Relaxed point defects in CdHfO3 (R-3)

Each is one defect in a periodic cell, named by the atoms that it adds and removes. Nearby atoms may have rearranged, and its site needn't be the most stable one. Unless it was free, the lattice is the bulk crystal's, which may come from another functional.

One O vacancy (Cd16Hf16O47), relaxed in r2SCAN:
79
Lattice="5.5176 9.5567 0 0 -19.1134 0 0 6.3711 -9.9651" pbc="T T T"
Hf 2.769 -4.774 -9.75
Hf 5.505 0 -9.718
Hf 2.763 4.788 -9.72
Hf 5.51 9.557 -9.698
O 0.706 -7.889 -8.865
O 0.976 -5.001 -8.869
O 1.11 -11.006 -8.812
O 3.882 -6.221 -8.832
O 3.457 -3.085 -8.833
O 1.096 -1.472 -8.817
O 3.69 -0.246 -8.816
O 0.716 1.695 -8.821
O 3.861 3.337 -8.829
O 0.94 4.542 -8.825
O 3.448 6.478 -8.799
O 3.686 9.345 -8.811
Cd 2.677 -7.9 -7.905
Cd 0.002 -3.227 -7.901
Cd 5.514 -3.182 -7.941
Cd 2.8 1.616 -7.917
Cd 2.752 -1.569 -7.035
Cd 2.764 7.984 -7.014
Cd 5.506 12.748 -7.039
Cd 5.225 3.669 -6.629
O 1.816 -9.309 -6.116
O 2.042 -6.457 -6.108
O 4.572 -4.516 -6.13
O 1.662 -3.294 -6.088
O 4.811 -1.658 -6.125
O 1.802 0.256 -6.119
O 4.381 1.493 -6.109
O 2.037 3.107 -6.102
O 1.646 6.236 -6.117
O 4.835 7.848 -6.102
O 4.391 11.022 -6.13
Hf 2.77 -4.795 -5.225
Hf 5.509 0.056 -5.239
Hf 5.497 9.594 -5.233
Hf 2.639 4.778 -5.131
Hf 5.479 -3.122 -4.752
Hf 2.741 -7.949 -4.736
Hf 0.091 -3.109 -4.692
Hf 2.749 1.591 -4.727
O 3.753 6.103 -3.956
O 3.865 -9.417 -3.851
O 1.088 -14.165 -3.831
O 0.696 -11.02 -3.845
O 0.93 -8.18 -3.836
O 3.458 -6.262 -3.832
O 1.135 -4.611 -3.815
O 3.708 -3.415 -3.831
O 0.72 -1.463 -3.801
O 3.876 0.161 -3.829
O 0.919 1.356 -3.842
O 3.396 3.294 -3.784
Cd 2.76 -11.17 -2.97
Cd 5.499 -6.371 -2.922
Cd 2.799 -1.577 -2.912
Cd 5.5 3.21 -2.942
Cd 0.007 -9.553 -2.019
Cd 2.764 -4.772 -2.01
Cd 2.751 4.761 -1.952
Cd 5.514 9.569 -2.017
O 1.815 -12.506 -1.172
O 2.082 -9.65 -1.171
O 4.553 -7.722 -1.151
O 1.623 3.016 -1.154
O 4.408 7.797 -1.188
O 1.628 -6.51 -1.135
O 4.816 -4.877 -1.143
O 1.813 -2.928 -1.149
O 4.407 -1.726 -1.127
O 2.064 -0.087 -1.14
O 4.568 1.843 -1.129
O 4.825 4.678 -1.145
Hf 0.008 -12.746 -0.176
Hf 2.745 -7.962 -0.248
Hf 0.009 -3.186 -0.243
Hf 2.757 1.6 -0.227
